Relaxed structures from a DFT study of the reaction Si2H5* → SiH* + SiH4(g) (elimination from an adsorbed fragment; the group's SiH3 leaves with one of its own H atoms) at two bonded surface atoms (Ge-Si2H5 and Ge-H) on otherwise H-covered Ge(110)

They can include metastable forms and reference structures, such as a clean host or a free molecule. Learned potentials proposed many of the starting structures, and made any amorphous part.

A slab (Ge60H28Si2), relaxed in r2SCAN+rVV10 with the first 24 atoms held:
90
Lattice="12.0007 0 0 0 11.3144 0 0 0 27.5" pbc="T T F"
H 0 0.889 6
H 4 0.889 6
H 8.001 0.889 6
H 2 3.354 6
H 6 3.354 6
H 10.001 3.354 6
H 0 6.546 6
H 4 6.546 6
H 8.001 6.546 6
H 2 9.011 6
H 6 9.011 6
H 10.001 9.011 6
Ge 0 0 7.257
Ge 4 0 7.257
Ge 8.001 0 7.257
Ge 2 4.243 7.257
Ge 6 4.243 7.257
Ge 10.001 4.243 7.257
Ge 0 5.657 7.257
Ge 4 5.657 7.257
Ge 8.001 5.657 7.257
Ge 2 9.9 7.257
Ge 6 9.9 7.257
Ge 10.001 9.9 7.257
Ge 0 1.416 9.236
Ge 3.999 1.414 9.237
Ge 7.999 1.415 9.236
Ge 2.001 2.829 9.236
Ge 5.998 2.828 9.235
Ge 10 2.827 9.236
Ge 0.001 7.074 9.235
Ge 3.999 7.071 9.244
Ge 7.999 7.073 9.235
Ge 2.001 8.484 9.236
Ge 5.999 8.483 9.236
Ge 9.999 8.482 9.234
Ge 2.001 4.243 11.228
Ge 5.998 4.246 11.225
Ge 10.002 4.249 11.223
Ge 0.002 5.662 11.227
Ge 3.999 5.663 11.249
Ge 7.999 5.66 11.228
Ge 1.998 9.896 11.228
Ge 5.999 9.894 11.229
Ge 9.998 9.894 11.226
Ge 4 11.309 11.228
Ge 7.999 11.311 11.225
Ge 11.996 11.309 11.224
Ge 4.001 1.405 13.222
Ge 8.006 1.425 13.205
Ge 11.992 1.412 13.211
Ge 1.996 2.811 13.207
Ge 5.997 2.824 13.208
Ge 10.001 2.837 13.212
Ge 7.999 7.069 13.227
Ge 11.998 7.07 13.225
Ge 1.994 8.49 13.229
Ge 6.003 8.489 13.231
Ge 9.999 8.485 13.224
Ge 3.996 7.08 13.256
Ge 8.015 0.011 15.179
Ge 2 4.236 15.174
Ge 5.988 4.25 15.178
Ge 9.997 4.255 15.192
Ge 0.003 5.631 15.19
Ge 3.988 5.646 15.242
Ge 7.991 5.633 15.195
Ge 1.995 9.927 15.196
Ge 6.026 9.937 15.189
Ge 10.002 9.924 15.191
Ge 4.007 11.297 15.204
Ge 11.998 11.311 15.19
H 8.016 0.907 16.433
H 11.993 0.898 16.439
H 1.99 3.348 16.435
H 5.996 3.34 16.422
H 9.999 3.352 16.44
H 0.001 6.529 16.442
H 7.982 6.53 16.448
H 1.97 9.029 16.447
H 9.991 9.034 16.449
H 6.083 9.052 16.444
H 4.005 0.888 16.451
Si 3.807 6.634 17.413
H 4.415 7.985 17.521
H 2.358 6.756 17.733
H 6.284 5.119 18.688
H 4.261 3.802 18.754
Si 4.819 5.168 18.929
H 4.581 5.607 20.328

A slab (Ge60H24Si), relaxed in r2SCAN+rVV10 with the first 24 atoms held:
85
Lattice="12.0007 0 0 0 11.3144 0 0 0 27.5" pbc="T T F"
H 0 0.889 6
H 4 0.889 6
H 8.001 0.889 6
H 2 3.354 6
H 6 3.354 6
H 10.001 3.354 6
H 0 6.546 6
H 4 6.546 6
H 8.001 6.546 6
H 2 9.011 6
H 6 9.011 6
H 10.001 9.011 6
Ge 0 0 7.257
Ge 4 0 7.257
Ge 8.001 0 7.257
Ge 2 4.243 7.257
Ge 6 4.243 7.257
Ge 10.001 4.243 7.257
Ge 0 5.657 7.257
Ge 4 5.657 7.257
Ge 8.001 5.657 7.257
Ge 2 9.9 7.257
Ge 6 9.9 7.257
Ge 10.001 9.9 7.257
Ge 4.003 1.42 9.237
Ge 7.999 1.416 9.235
Ge 11.998 1.419 9.237
Ge 1.999 2.825 9.235
Ge 6.004 2.827 9.241
Ge 9.998 2.826 9.235
Ge 4.001 7.072 9.233
Ge 8.003 7.064 9.244
Ge 11.998 7.075 9.237
Ge 2.001 8.482 9.224
Ge 6.003 8.484 9.237
Ge 9.994 8.491 9.243
Ge 4.01 0.015 11.238
Ge 7.983 0.03 11.245
Ge 11.991 0.009 11.236
Ge 2.001 4.224 11.234
Ge 6 4.232 11.243
Ge 10.015 4.224 11.236
Ge 0.003 5.647 11.218
Ge 4.005 5.639 11.21
Ge 8.007 5.641 11.237
Ge 1.998 9.93 11.188
Ge 6.001 9.904 11.225
Ge 9.985 9.918 11.235
Ge 2.008 8.444 13.113
Ge 7.981 1.472 13.236
Ge 2 2.825 13.248
Ge 10.016 2.818 13.245
Ge 3.998 7.055 13.188
Ge 7.998 7.07 13.217
Ge 11.988 7.061 13.204
Ge 5.998 8.48 13.205
Ge 9.998 8.483 13.209
Ge 0.026 1.375 13.268
Ge 4.004 1.415 13.252
Ge 5.963 2.903 13.304
Ge 2.101 9.807 15.105
Ge 8.047 0.016 15.174
Ge 2.005 4.299 15.183
Ge 9.966 4.271 15.197
Ge 11.975 5.641 15.184
Ge 7.974 5.676 15.212
Ge 6.086 9.906 15.177
Ge 10.009 9.889 15.196
Ge 0.062 11.19 15.241
Ge 4.062 11.249 15.213
Ge 5.881 4.423 15.267
Ge 3.864 5.879 15.324
H 2.116 8.558 16.341
H 1.992 3.411 16.444
H 8.054 6.605 16.439
H 11.967 6.56 16.419
H 6.166 9.025 16.43
H 9.942 8.99 16.444
H 0.115 0.752 16.507
H 3.98 0.795 16.487
H 8.032 0.876 16.452
H 9.983 3.382 16.455
H 5.889 3.51 16.511
Si 3.075 7.385 17.13
H 4.301 8.27 17.184
